Relaxed point defects in Ag2CdSnSe2S2 (C2)

Each is one defect in a periodic cell, named by the atoms that it adds and removes. Nearby atoms may have rearranged, and its site needn't be the most stable one. Unless it was free, the lattice is the bulk crystal's, which may come from another functional.

One interstitial C atom (Ag12CCd6S12Se12Sn6), loosely relaxed in r2SCAN+rVV10:
49
Lattice="4.1672 -8.7172 5.3122 4.1672 8.7172 5.3122 -5.0877 0 10.513" pbc="T T T"
C 0.23 1.417 1.889
S 1.582 1.242 2.774
Ag 1.47 -2.973 3.719
Ag 1.852 3.362 4.265
Se -0.492 -1.358 4.485
Cd 3.998 0.062 5.272
Cd 4.055 5.937 5.392
Cd 4.078 -5.91 5.521
Se 1.999 -4.267 5.952
Se 1.958 1.546 6.129
Ag -0.045 -0.191 6.772
S 4.677 -1.449 7.236
S -1.97 1.394 7.168
S 4.763 4.294 7.211
Sn 2.797 -2.834 7.884
Sn 2.889 2.987 8.014
S 0.965 -1.452 8.653
S 1.039 4.414 8.65
Ag -1.026 3.043 8.757
Ag -1.081 -2.854 9.114
Ag 5.798 -0.228 9.09
Se 3.585 -4.412 9.736
Se -3.108 -1.301 9.878
Se 3.809 1.485 9.851
Cd 1.481 -5.871 10.488
Cd 1.71 0.049 10.603
Cd 1.623 5.955 10.622
Se -0.282 1.765 11.063
Se -0.534 -4.328 11.239
Se 6.021 -1.498 11.347
Ag -1.853 -0.094 11.809
Ag 4.038 -3.251 12.037
Ag 4.172 2.85 12.056
S 2.185 -1.594 12.524
S 2.285 4.407 12.561
Sn 0.268 -8.593 13.219
Sn 0.289 -2.945 13.208
Sn 6.936 0.083 13.162
Sn 0.367 3.06 13.17
S -1.417 4.603 13.731
S -1.582 -1.54 13.828
S 4.972 1.348 13.875
Ag 3.028 -0.173 14.373
Se 1.05 -4.423 15.125
Se 1.038 1.494 15.064
Se 3.648 -1.364 16.62
Ag 1.528 -2.918 17.189
Ag 1.641 2.768 17.301
S 2.533 1.447 19.203

One interstitial C atom (Ag12CCd6S12Se12Sn6, charge -2), loosely relaxed in r2SCAN+rVV10:
49
Lattice="4.1672 -8.7172 5.3122 4.1672 8.7172 5.3122 -5.0877 0 10.513" pbc="T T T"
Ag 1.283 -2.585 3.746
Ag 2.079 3.398 4.138
Se -0.628 -0.922 4.304
Cd 3.836 0.004 4.998
Se 2.055 -4.342 5.748
Cd 3.945 -6.383 5.811
Cd 4.242 6.172 5.805
Se 1.95 1.623 6.126
Ag -0.047 -0.078 6.833
S 4.587 -1.441 7.095
S -2.017 1.544 7.159
S 4.762 4.274 7.432
Sn 2.796 -2.964 7.734
Sn 2.857 2.921 8.116
S 0.945 -1.623 8.54
S 0.977 4.404 8.615
Ag 5.941 -0.333 8.962
Ag -1.194 3.015 9.014
Ag -1.456 -2.697 9.098
Se 3.608 -4.635 9.512
Se 3.967 1.393 9.824
Se -3.081 -0.861 10.1
Cd 1.324 -5.896 10.354
Cd 1.645 6.098 10.452
Cd 2.079 -0.405 10.561
Se 0.329 1.563 10.775
Se -0.543 -4.237 11.079
Se 6.007 -1.479 11.332
Ag 4.155 -3.457 11.78
Ag -0.97 -0.333 11.823
Ag 4 3.08 11.926
S 2.253 -1.95 12.547
C -2.181 2.592 12.526
S 2.043 4.535 12.469
Sn 6.793 0.493 12.833
Sn 0.019 3.062 12.97
S -2.983 1.257 13.11
Sn 0.27 -8.55 13.203
Sn 0.408 -3.498 13.449
S -1.473 -1.779 13.7
S 4.699 1.402 13.746
Ag 2.652 -0.081 14.094
S -1.213 4.973 14.128
Se 0.817 1.602 14.95
Se 1.246 -5.11 16.389
Se 3.666 -1.146 16.457
Ag 1.681 2.908 17.156
Ag 1.716 -2.581 17.545
S 2.557 1.535 19.151

One interstitial C atom (Ag12CCd6S12Se12Sn6, charge -1, atomic moments summing to 0.6 μB), loosely relaxed in r2SCAN+rVV10:
49
Lattice="4.1672 -8.7172 5.3122 4.1672 8.7172 5.3122 -5.0877 0 10.513" pbc="T T T"
C 0.121 1.316 1.861
S 1.535 1.134 2.822
Ag 1.447 -2.801 3.685
Ag 1.81 3.402 3.903
Se -0.572 -1.339 4.544
Cd 3.859 0.048 5.213
Cd 4.051 5.909 5.485
Cd 4.091 -5.967 5.551
Se 2.058 -4.198 5.882
Se 1.97 1.719 6.033
Ag 0.118 -0.058 6.728
S 4.631 -1.415 7.218
S -1.973 1.362 7.181
S 4.795 4.283 7.292
Sn 2.778 -2.832 7.888
Sn 2.914 2.937 8.056
S 0.953 -1.431 8.652
Ag -0.972 3.051 8.685
S 1.09 4.423 8.679
Ag 5.848 -0.259 9.088
Ag -1.133 -2.749 9.187
Se 3.561 -4.464 9.701
Se 3.848 1.456 9.906
Se -3.152 -1.237 9.958
Cd 1.464 -5.964 10.473
Cd 1.777 -0.037 10.665
Cd 1.581 5.935 10.703
Se -0.117 1.804 11.033
Se -0.494 -4.342 11.216
Se 5.981 -1.556 11.349
Ag -1.855 0.1 11.763
Ag 4.032 -3.386 12.011
Ag 4.281 2.95 12.058
S 2.221 -1.685 12.565
S 2.336 4.425 12.634
Sn 0.248 -8.611 13.243
Sn 0.293 -3.007 13.243
Sn 6.889 0.067 13.163
Sn 0.412 3.056 13.186
S -1.543 -1.52 13.716
S -1.314 4.66 13.757
S 4.885 1.313 13.854
Ag 2.933 -0.177 14.408
Se 0.968 1.469 15.091
Se 1.087 -4.49 15.162
Se 3.599 -1.384 16.652
Ag 1.665 2.794 17.248
Ag 1.437 -2.971 17.264
S 2.523 1.458 19.167

One interstitial C atom (Ag12CCd6S12Se12Sn6, charge +1, atomic moments summing to 0.7 μB), relaxed in r2SCAN+rVV10:
49
Lattice="4.1672 -8.7172 5.3122 4.1672 8.7172 5.3122 -5.0877 0 10.513" pbc="T T T"
S 1.495 1.31 2.606
Ag 1.486 -2.966 3.709
Ag 1.847 3.284 4.265
Se -0.476 -1.323 4.442
Cd 4.067 0.071 5.313
Cd 4.008 -5.842 5.399
Cd 4.072 5.899 5.381
Se 1.982 -4.243 5.97
Se 1.971 1.499 6.129
Ag -0.065 -0.201 6.773
C 4.283 -7.313 7.133
S -1.952 1.4 7.193
S 4.753 4.287 7.228
S 4.715 -1.458 7.259
Sn 2.822 -2.818 7.905
Sn 2.875 2.976 8.006
S 0.963 -1.46 8.642
S 1.036 4.416 8.639
Ag -1.014 3.025 8.812
Ag -1.067 -2.868 9.122
Ag 5.783 -0.165 9.095
Se 3.602 -4.418 9.739
Se -3.108 -1.327 9.881
Se 3.764 1.476 9.855
Cd 1.501 -5.843 10.542
Cd 1.677 0.029 10.611
Cd 1.65 5.941 10.61
Se -0.317 1.739 11.109
Se -0.526 -4.313 11.26
Se 6.027 -1.498 11.319
Ag -1.861 -0.146 11.829
Ag 4.037 -3.248 12.027
Ag 4.179 2.85 12.037
S 2.201 -1.591 12.537
S 2.295 4.413 12.559
Sn 0.299 -8.611 13.22
Sn 0.304 -2.936 13.231
Sn 6.831 0.052 13.164
Sn 0.391 3.059 13.181
S -1.445 4.552 13.737
S -1.565 -1.528 13.876
S 4.973 1.395 13.889
Ag 3.038 -0.156 14.376
Se 1.078 1.515 15.081
Se 1.057 -4.421 15.155
Se 3.687 -1.362 16.607
Ag 1.576 -2.898 17.197
Ag 1.646 2.802 17.309
S 2.551 1.434 19.179

One interstitial C atom (Ag12CCd6S12Se12Sn6, charge +3, atomic moments summing to 0.7 μB), loosely relaxed in r2SCAN+rVV10:
49
Lattice="4.1672 -8.7172 5.3122 4.1672 8.7172 5.3122 -5.0877 0 10.513" pbc="T T T"
S 0.683 1.471 2.013
Sn -1.203 0.087 2.693
Ag 1.67 3.275 3.537
Ag 1.443 -3.066 3.805
Se -0.361 -1.336 4.628
Cd 4.173 -5.794 5.323
Se 2.114 1.783 5.729
Cd 4.303 6.081 5.657
Se 2.054 -4.37 6.002
Ag 0.274 0.207 6.703
S -1.902 1.387 7.201
S 4.894 4.215 7.212
S 4.506 -1.245 7.339
Sn 2.719 -2.814 7.91
Sn 2.947 2.923 7.856
Sn -3.711 0.117 8.116
S 0.844 -1.43 8.511
S 1.048 4.256 8.574
Ag -0.938 -3.089 9.073
Ag -0.773 2.614 9.054
Ag 5.723 -0.155 9.238
Se 3.718 -4.211 9.797
Se 3.703 1.49 9.828
Se -2.836 -1.425 9.912
Cd 1.614 -0.006 10.474
Cd 1.953 5.632 10.474
Cd 1.689 -5.703 10.595
Se -0.475 -4.382 11.277
Se -0.48 1.435 11.351
Se 6.239 -1.411 11.451
Ag 4.23 -3.072 12.111
Ag 4.412 2.563 12.139
Ag -2.518 -0.112 12.201
S 2.241 -1.591 12.406
S 2.5 4.211 12.507
C -1.417 5.879 12.531
Sn 0.338 -2.881 13.148
Sn 0.65 2.834 13.125
S -1.257 4.656 13.638
S -1.582 -1.641 13.914
Ag 3.124 0.067 13.932
S 5.196 1.297 14.125
Se 1.266 -4.457 14.99
Se 1.208 1.432 15.159
Cd -1.034 0.086 15.674
Se 3.817 -1.745 16.797
Ag 0.855 -2.866 16.864
Ag 1.779 2.703 17.388
S 2.608 1.309 19.241

One interstitial P atom (Ag12Cd6PS12Se12Sn6, charge -3), relaxed in r2SCAN+rVV10:
49
Lattice="4.1672 -8.7172 5.3122 4.1672 8.7172 5.3122 -5.0877 0 10.513" pbc="T T T"
S 0.643 1.218 2.09
Sn -1.301 -0.007 2.801
Ag 1.543 2.845 3.796
Ag 1.527 -2.781 4.019
Se -0.473 -1.269 4.855
Cd 4.126 -6.114 5.349
Se 2.256 1.394 5.931
Se 2.092 -4.394 6.067
Ag -0.044 0.424 7.047
S 4.694 -1.117 7.371
S 5.084 4.418 7.396
Sn 3.217 2.915 7.74
Sn 2.915 -2.721 7.807
S 1.238 4.139 8.368
S 0.986 -1.418 8.462
Ag -1.272 -2.682 8.656
Ag -0.673 2.454 9.181
Ag 5.939 -0.012 9.36
Se -3.007 -0.948 9.506
Se 3.735 -4.192 9.714
Se 3.817 1.584 9.853
Cd 1.533 -5.558 10.307
Cd 1.753 5.697 10.329
Cd 1.815 -0.049 10.495
P -1.304 4.361 10.664
Se -0.488 -4.027 10.841
Se -0.431 1.065 11.331
Se 6.449 -1.49 11.454
Ag 4.3 -3.04 12.069
Ag -2.569 -0.526 12.083
Ag 4.238 2.743 12.253
S 2.352 -1.58 12.398
S 2.233 4.245 12.355
S 2.198 -6.73 12.479
Sn 0.002 3.251 12.735
Sn 0.629 -3.342 13.187
S -1.373 -1.775 13.833
S 5.041 1.21 14.044
Ag 2.772 -0.271 14.515
S -1.451 4.346 14.452
Se 1.098 1.716 14.832
Cd -0.705 -0.034 15.488
Cd -0.424 6.096 16.012
Se 3.461 -2.136 16.306
Se 0.701 -4.202 16.468
Ag 1.922 2.931 16.992
Sn 4.439 0.292 17.889
Ag 1.437 -2.609 18.652
S 2.574 1.601 19.023

One interstitial P atom (Ag12Cd6PS12Se12Sn6, charge -1), loosely relaxed in r2SCAN+rVV10:
49
Lattice="4.1672 -8.7172 5.3122 4.1672 8.7172 5.3122 -5.0877 0 10.513" pbc="T T T"
S 0.44 1.381 2.181
Ag 1.397 -2.812 3.755
Ag 1.678 2.815 3.871
Se -0.581 -1.325 4.688
Cd 4.068 0.066 5.294
Cd 4.23 6.045 5.603
Se 2.195 -4.328 5.864
Se 1.997 1.505 6.151
S -2.07 1.462 6.925
Ag -0.035 -0.084 6.988
S 4.826 -1.461 7.252
S 4.857 4.276 7.338
Sn 2.987 -2.93 7.826
Sn 2.917 2.986 8.01
Ag -1.013 3.326 8.202
S 1.137 4.553 8.529
S 1.138 -1.617 8.566
Ag -1.061 -2.783 8.933
Ag 5.797 -0.121 9.131
Se 3.666 -4.397 9.791
Se -3 -1.223 9.893
Se -0.082 1.251 9.909
Se 3.83 1.521 9.887
Cd 1.34 -5.574 10.419
Cd 1.934 -0.237 10.637
Cd 1.512 5.89 10.679
Se -0.569 -4.029 11.243
Se 6.163 -1.356 11.426
P -1.287 1.946 11.622
Ag 4.036 -3.021 11.97
Ag 4.271 2.995 12.03
Ag -2.587 -0.058 12.291
S 2.191 4.33 12.561
S 2.168 -1.566 12.695
Sn 0.324 -8.576 13.221
Sn 0.194 3.137 13.305
Sn 6.836 0.097 13.402
Sn 0.357 -3.128 13.577
S -1.578 -1.515 13.935
S 4.912 1.463 13.903
S -1.587 4.518 14.216
Ag 3.066 -0.138 14.489
Se 1.059 1.553 15.11
Se 1.716 -5.058 15.812
Cd -0.82 -5.907 15.924
Se 3.582 -1.402 16.719
Ag 1.835 2.893 17.259
Ag 1.572 -3.089 17.513
S 2.599 1.481 19.191

One interstitial P atom (Ag12Cd6PS12Se12Sn6, charge +1), loosely relaxed in r2SCAN+rVV10:
49
Lattice="4.1672 -8.7172 5.3122 4.1672 8.7172 5.3122 -5.0877 0 10.513" pbc="T T T"
P 0.451 1.358 1.595
S 1.807 1.474 3.053
Ag 1.63 -2.896 3.756
Se -0.457 -1.393 4.528
Ag 1.897 3.578 4.62
Cd 4.09 0.086 5.271
Cd 4.222 5.885 5.402
Se 1.991 -4.28 5.976
Se 2.067 1.556 6.251
Ag -0.061 -0.066 6.753
S 4.737 -1.437 7.239
S -1.97 1.461 7.25
S 4.825 4.319 7.322
Sn 2.849 -2.798 7.866
Sn 2.938 3.028 8.13
S 0.981 -1.435 8.572
S 1.003 4.382 8.663
Ag -0.814 -3.095 9.039
Ag -0.896 2.812 9.05
Ag 5.694 -0.167 9.164
Se 3.539 -4.509 9.634
Se -2.919 -1.444 9.748
Se 3.802 1.537 9.979
Cd 1.441 -5.879 10.552
Cd 1.692 0.053 10.553
Cd 1.581 5.952 10.604
Se -0.432 1.474 11.246
Se -0.594 -4.366 11.296
Se 6.13 -1.59 11.31
Ag 4.199 -3.407 11.884
Ag -2.647 -0.136 11.87
Ag 4.151 2.896 12.214
S 2.355 -1.64 12.36
S 2.198 4.386 12.529
Sn 0.397 -2.843 13.08
Sn 0.3 -8.61 13.209
Sn 6.906 -0.069 13.206
Sn 0.315 2.996 13.16
S -1.483 -1.458 13.748
S -1.429 4.587 13.763
S 5.039 1.31 13.896
Ag 3.047 -0.211 14.238
Se 1.231 -4.264 15.022
Se 1.13 1.49 15.046
Cd -0.967 -5.53 15.602
Se 3.65 -1.31 16.577
Ag 1.586 -2.91 17.218
Ag 1.553 2.674 17.328
S 2.539 1.387 19.208

One interstitial P atom (Ag12Cd6PS12Se12Sn6, charge -2, atomic moments summing to 0.7 μB), loosely relaxed in r2SCAN+rVV10:
49
Lattice="4.1672 -8.7172 5.3122 4.1672 8.7172 5.3122 -5.0877 0 10.513" pbc="T T T"
S 1.022 1.473 1.698
Ag 1.343 -2.819 3.523
Ag 1.782 2.797 3.645
Se -0.493 -1.214 4.477
Cd 4.044 0.041 5.342
Cd 3.878 6.024 5.32
Se 2.018 -4.343 5.613
Se 1.94 1.483 6.01
Ag -0.048 -0.17 6.818
S 4.679 4.307 7.103
S 4.624 -1.664 7.171
S -2.037 1.414 7.155
Sn 2.753 -3.147 7.783
Sn 2.803 2.996 7.878
Sn 2.978 -7.899 8.182
S 0.964 -1.637 8.55
S 0.969 4.246 8.831
Ag -0.958 -3.165 9.035
Ag -1.071 2.725 9.043
Ag 5.685 -0.506 9.102
P 3.375 -4.987 9.329
Se -3.082 -1.567 9.639
Se 3.802 1.436 9.651
Se 4.946 -3.689 10.347
Cd 1.736 -0.016 10.382
Cd 1.289 -5.631 10.631
Cd 1.713 5.976 10.619
Se -0.342 1.407 11.206
Se -0.817 -4.286 11.413
Se 6.336 -0.925 11.612
Ag -2.369 -0.29 11.773
Ag 4.398 2.688 11.918
S 2.201 -1.689 12.285
S 2.404 4.248 12.406
Ag 4.545 -2.522 12.737
Sn 0.504 2.914 13.106
Sn 0.256 -2.814 13.18
S -1.624 -1.446 13.841
S -1.324 4.293 13.838
S 4.708 1.488 14.049
Ag 3.092 -0.396 14.205
Se 1.134 1.339 15.042
Se 1.186 -4.241 15.06
Cd -0.884 -5.807 15.702
Se 3.627 -1.476 16.575
Ag 1.433 2.588 17.323
Ag 1.596 -3.084 17.461
Sn 4.441 0.034 18.463
S 2.493 1.278 19.165

One interstitial P atom (Ag12Cd6PS12Se12Sn6, atomic moments summing to 0.6 μB), loosely relaxed in r2SCAN+rVV10:
49
Lattice="4.1672 -8.7172 5.3122 4.1672 8.7172 5.3122 -5.0877 0 10.513" pbc="T T T"
P 0.507 1.224 1.542
S 1.785 1.42 3.1
Ag 1.587 -2.841 3.702
Se -0.499 -1.366 4.521
Ag 1.888 3.58 4.51
Cd 4.102 -5.586 5.26
Cd 4.03 0.12 5.274
Cd 4.213 5.954 5.414
Se 1.969 -4.205 5.951
Se 2.047 1.614 6.262
Ag -0.034 -0.065 6.747
S 4.718 -1.424 7.234
S -1.97 1.458 7.227
S 4.816 4.329 7.304
Sn 2.83 -2.782 7.88
Sn 2.938 3.043 8.142
S 0.971 -1.422 8.601
S 1.002 4.394 8.685
Ag -0.826 -3.122 8.967
Ag -0.893 2.796 9.033
Ag 5.757 -0.197 9.144
Se 3.526 -4.506 9.63
Se -2.909 -1.474 9.672
Se 3.842 1.52 9.955
Cd 1.424 -5.874 10.543
Cd 1.729 0.053 10.581
Cd 1.567 5.981 10.621
Se -0.393 1.477 11.238
Se -0.59 -4.334 11.276
Se 6.094 -1.583 11.332
Ag -2.472 -0.214 11.836
Ag 4.188 -3.422 11.896
Ag 4.23 2.877 12.187
S 2.34 -1.667 12.389
S 2.22 4.335 12.469
Sn 0.395 -2.888 13.132
Sn 0.299 -8.603 13.221
Sn 6.9 0.005 13.185
Sn 0.31 3.012 13.157
S -1.447 -1.492 13.804
S -1.391 4.634 13.766
S 4.974 1.298 13.93
Ag 2.974 -0.214 14.262
Se 1.215 -4.333 15.061
Se 1.093 1.511 15.065
Se 3.627 -1.297 16.59
Ag 1.56 -2.912 17.215
Ag 1.583 2.707 17.338
S 2.551 1.419 19.217

One interstitial O atom (Ag12Cd6OS12Se12Sn6, charge -2), loosely relaxed in r2SCAN+rVV10:
49
Lattice="4.1672 -8.7172 5.3122 4.1672 8.7172 5.3122 -5.0877 0 10.513" pbc="T T T"
S 0.628 1.253 1.936
Ag 1.541 -2.912 3.671
Ag 1.249 2.975 3.664
Se -0.522 -1.43 4.568
Cd 4.108 0.168 5.32
Cd 4.181 -5.517 5.514
Se 1.842 -4.224 5.922
Se 2.04 1.723 5.882
Ag 0.279 -0.104 6.734
S -1.857 1.324 7.122
O 4.783 -4.28 7.227
S 4.81 4.326 7.205
S 4.791 -1.185 7.309
Sn 3.257 -3.083 7.787
Sn 2.889 3.022 7.906
S 1.223 -1.573 8.477
S 1.009 4.367 8.641
Ag -0.757 -2.956 8.946
Ag -0.893 2.727 8.935
Ag 5.833 0.141 9.137
Se -2.914 -1.463 9.741
Se 3.669 1.578 9.851
Se 3.501 -4.229 10.136
Cd 1.558 0.04 10.364
Cd 1.473 -5.77 10.622
Cd 1.551 5.874 10.648
Se -0.626 -4.252 11.255
Se 6.242 -1.42 11.267
Se -0.492 1.517 11.263
Ag -2.481 -0.213 11.996
Ag 4.196 2.787 12.147
Ag 4.163 -2.822 12.249
S 2.174 -1.298 12.479
S 2.237 4.319 12.549
Sn 0.372 -2.793 13.106
Sn 0.38 -8.623 13.23
Sn 7.048 0.004 13.235
Sn 0.336 2.974 13.208
S -1.554 4.306 13.819
S -1.507 -1.473 13.907
S 5.147 1.366 13.936
Ag 3.261 -0.218 14.454
Se 1.311 -4.284 14.882
Se 1.211 1.492 15.092
Cd -0.898 5.836 15.726
Se 3.596 -1.443 16.724
Ag 1.487 -2.997 17.185
Ag 1.639 2.682 17.402
S 2.78 1.56 19.313

One interstitial O atom (Ag12Cd6OS12Se12Sn6), relaxed in r2SCAN+rVV10:
49
Lattice="4.1672 -8.7172 5.3122 4.1672 8.7172 5.3122 -5.0877 0 10.513" pbc="T T T"
S 0.97 1.714 1.891
Ag 1.61 -3.127 3.821
Ag 1.925 2.973 3.77
Se -0.45 -1.483 4.521
Cd 4.041 0.079 5.32
Se 2.127 -4.387 6.039
Se 1.972 1.592 5.995
Ag -0.001 -0.125 6.716
S -1.914 1.449 7.179
S 4.802 4.317 7.241
S 4.744 -1.454 7.26
O 3.606 -7.167 7.814
Sn 2.883 -2.858 7.936
Sn 2.871 3.017 7.914
S 0.99 -1.479 8.577
S 0.991 4.385 8.598
Ag -0.971 -3.004 9.002
Ag -0.874 2.763 9.012
Ag 5.721 -0.076 9.106
Se 3.75 -4.401 9.761
Se -2.904 -1.326 9.79
Se 3.699 1.538 9.814
Cd 1.619 -5.773 10.496
Cd 1.576 0.121 10.501
Cd 1.609 5.819 10.644
Se -0.485 -4.309 11.244
Se 6.196 -1.434 11.317
Se -0.522 1.539 11.315
Ag 4.131 -3.102 11.978
Ag -2.515 -0.152 12.098
Ag 4.302 2.697 12.099
S 2.243 -1.47 12.4
S 2.328 4.252 12.506
Sn 0.351 -2.8 13.111
Sn 0.36 -8.607 13.195
Sn 0.367 3.017 13.206
Sn 6.68 -0.089 13.413
S -1.374 4.582 13.822
S -1.566 -1.535 13.899
S 4.835 1.307 14.071
Ag 2.853 -0.237 14.438
Se 1.318 -4.206 14.982
Se 1.052 1.549 15.173
Cd -0.748 -5.626 15.739
Cd -0.827 5.975 15.901
Se 3.698 -1.407 16.637
Ag 1.568 -2.964 17.269
Ag 1.713 2.802 17.408
S 2.631 1.422 19.253

One interstitial O atom (Ag12Cd6OS12Se12Sn6, charge +2), loosely relaxed in r2SCAN+rVV10:
49
Lattice="4.1672 -8.7172 5.3122 4.1672 8.7172 5.3122 -5.0877 0 10.513" pbc="T T T"
S 0.985 1.801 1.766
Ag 1.658 -3.024 3.768
Ag 1.625 2.821 3.874
Se -0.393 -1.429 4.546
Cd 4.085 0.061 5.333
Cd 4.159 5.81 5.335
Se 2.079 -4.324 6.006
Se 2.015 1.549 6.091
Ag 0.017 -0.121 6.808
O 3.644 -7.448 7.122
S -1.924 1.412 7.243
S 4.758 -1.456 7.303
S 4.831 4.306 7.267
Sn 2.885 -2.855 7.921
Sn 2.915 3.021 7.985
S 0.995 -1.497 8.622
S 1.027 4.387 8.667
Ag -0.909 2.855 8.972
Ag -1.054 -2.86 9.074
Ag 5.727 -0.061 9.141
Se 3.68 -4.43 9.805
Se -3.043 -1.321 9.939
Se 3.733 1.546 9.875
Cd 1.626 0.112 10.524
Cd 1.558 -5.849 10.563
Cd 1.658 5.853 10.695
Se -0.489 -4.297 11.218
Se 6.143 -1.522 11.292
Se -0.471 1.59 11.25
Ag 4.174 -3.173 12.038
Ag -2.455 0.038 12.133
Ag 4.267 2.781 12.117
S 2.319 -1.489 12.386
S 2.304 4.305 12.611
Sn 0.403 -2.787 13.072
Sn 0.375 2.977 13.229
Sn 0.325 -8.616 13.251
Sn 6.714 -0.174 13.363
S -1.516 -1.478 13.818
S -1.547 4.344 13.826
S 4.943 1.308 14.003
Ag 2.95 -0.221 14.405
Se 1.325 -4.123 15.023
Se 1.105 1.505 15.169
Cd -0.829 -5.465 15.576
Se 3.72 -1.395 16.653
Ag 1.634 -2.908 17.366
Ag 1.743 2.81 17.374
S 2.599 1.439 19.259

One interstitial O atom (Ag12Cd6OS12Se12Sn6, charge -1, atomic moments summing to 0.8 μB), loosely relaxed in r2SCAN+rVV10:
49
Lattice="4.1672 -8.7172 5.3122 4.1672 8.7172 5.3122 -5.0877 0 10.513" pbc="T T T"
S 0.656 1.299 2.016
Ag 1.505 -2.941 3.708
Ag 1.246 3.102 3.765
Se -0.54 -1.439 4.567
Cd 4.112 0.16 5.242
Cd 4.288 -5.528 5.575
Se 1.958 -4.269 5.931
Se 2.013 1.679 5.851
Ag 0.235 -0.124 6.749
S -1.896 1.288 7.115
S 4.809 4.316 7.199
S 4.76 -1.175 7.285
O 4.9 -4.222 7.377
Sn 3.229 -3.05 7.818
Sn 2.889 -8.699 7.926
Sn 2.872 3.027 7.863
S 1.212 -1.579 8.479
S 0.965 4.328 8.609
Ag -0.766 -2.977 8.944
Ag -0.933 2.681 8.933
Ag 5.834 0.139 9.118
Se -2.907 -1.47 9.741
Se 3.656 1.567 9.793
Se 3.465 -4.196 10.155
Cd 1.556 0.04 10.373
Cd 1.454 -5.811 10.61
Cd 1.531 5.843 10.607
Se -0.613 -4.271 11.255
Se 6.27 -1.394 11.256
Se -0.494 1.506 11.267
Ag -2.502 -0.198 11.989
Ag 4.213 2.787 12.078
Ag 4.213 -2.776 12.258
S 2.17 -1.342 12.46
S 2.259 4.321 12.519
Sn 0.353 -2.811 13.114
Sn 0.343 -8.651 13.247
Sn 0.366 2.97 13.183
S -1.535 4.307 13.807
S -1.54 -1.501 13.885
S 5.141 1.376 13.898
Ag 3.244 -0.193 14.399
Se 1.326 -4.264 14.934
Se 1.213 1.499 15.087
Cd -0.879 5.837 15.734
Se 3.582 -1.437 16.677
Ag 1.467 -2.914 17.238
Ag 1.647 2.676 17.412
S 2.783 1.561 19.329

One interstitial O atom (Ag12Cd6OS12Se12Sn6, charge +1, atomic moments summing to 0.8 μB), loosely relaxed in r2SCAN+rVV10:
49
Lattice="4.1672 -8.7172 5.3122 4.1672 8.7172 5.3122 -5.0877 0 10.513" pbc="T T T"
S 0.999 1.783 1.776
Ag 1.644 -3.053 3.781
Ag 1.67 2.836 3.87
Se -0.395 -1.417 4.526
Cd 4.089 0.064 5.339
Cd 4.154 5.858 5.352
Se 2.083 -4.336 6.02
Se 2.01 1.531 6.091
Ag -0.002 -0.143 6.797
O 3.643 -7.445 7.128
S -1.923 1.416 7.232
S 4.761 -1.466 7.29
S 4.822 4.313 7.256
Sn 2.88 -2.849 7.923
Sn 2.908 3.016 7.966
S 0.994 -1.499 8.628
S 1.03 4.385 8.649
Ag -0.925 2.862 8.972
Ag -1.06 -2.887 9.092
Ag 5.727 -0.081 9.138
Se 3.677 -4.442 9.773
Se -3.033 -1.314 9.918
Se 3.748 1.552 9.859
Cd 1.647 0.111 10.514
Cd 1.555 -5.826 10.567
Cd 1.659 5.853 10.664
Se -0.487 -4.288 11.257
Se 6.117 -1.521 11.305
Se -0.434 1.596 11.25
Ag 4.125 -3.19 12.018
Ag -2.41 0.023 12.102
Ag 4.252 2.777 12.122
S 2.304 -1.479 12.405
S 2.305 4.322 12.592
Sn 0.385 -2.767 13.099
Sn 0.332 -8.613 13.241
Sn 0.382 2.991 13.227
Sn 6.703 -0.158 13.354
S -1.513 4.377 13.849
S -1.538 -1.479 13.852
S 4.937 1.323 14.01
Ag 2.961 -0.219 14.418
Se 1.319 -4.125 15.019
Se 1.104 1.513 15.167
Cd -0.819 -5.488 15.605
Se 3.721 -1.403 16.658
Ag 1.633 -2.939 17.36
Ag 1.726 2.803 17.383
S 2.608 1.434 19.261

One interstitial Al atom (Ag12AlCd6S12Se12Sn6, charge +3), loosely relaxed in r2SCAN+rVV10:
49
Lattice="4.1672 -8.7172 5.3122 4.1672 8.7172 5.3122 -5.0877 0 10.513" pbc="T T T"
S 0.66 1.387 2.055
Ag 1.433 -2.771 3.628
Ag 1.678 2.785 3.838
Se -0.461 -1.274 4.62
Cd 4.161 5.904 5.307
Se 2.282 -4.163 5.947
Se 1.948 1.543 6.104
Ag -0.124 0.003 6.907
S 4.622 -1.519 7.125
S -1.99 1.584 7.323
S 4.772 4.349 7.26
Sn 2.867 -8.65 7.932
Sn 2.868 3.032 7.971
Sn 2.744 -2.829 8.19
S 0.864 -1.445 8.671
S 0.942 4.287 8.73
Ag -0.96 -3.151 8.99
Ag 5.908 -0.253 9.142
Ag -0.701 2.497 9.2
Se -2.947 -1.473 9.735
Se 3.799 1.362 9.665
Se 3.782 -4.344 9.883
Cd 1.625 -5.755 10.567
Cd 1.618 0.172 10.554
Cd 1.624 5.933 10.564
Se -0.539 -4.356 11.257
Se 6.185 -1.475 11.398
Se -0.559 1.35 11.472
Ag 3.933 2.496 11.947
Ag -2.674 -0.262 11.998
Ag 4.193 -3.147 12.158
S 2.294 4.291 12.406
S 2.379 -1.43 12.452
Sn 0.511 -2.828 12.932
Sn 0.378 -8.649 13.194
Sn 0.371 3.029 13.158
S 5.241 1.586 13.81
S -1.537 4.336 13.879
S -1.358 -1.514 14.01
Ag 3.357 0.021 14.213
Se 1.302 1.559 15.036
Se 0.983 -4.164 15.174
Cd -0.911 -6.104 15.82
Al -0.91 -2.816 15.822
Cd -0.917 0.541 15.825
Se 3.713 -1.267 16.5
Ag 1.547 2.79 17.311
Ag 1.841 -2.793 17.489
S 2.584 1.385 19.08
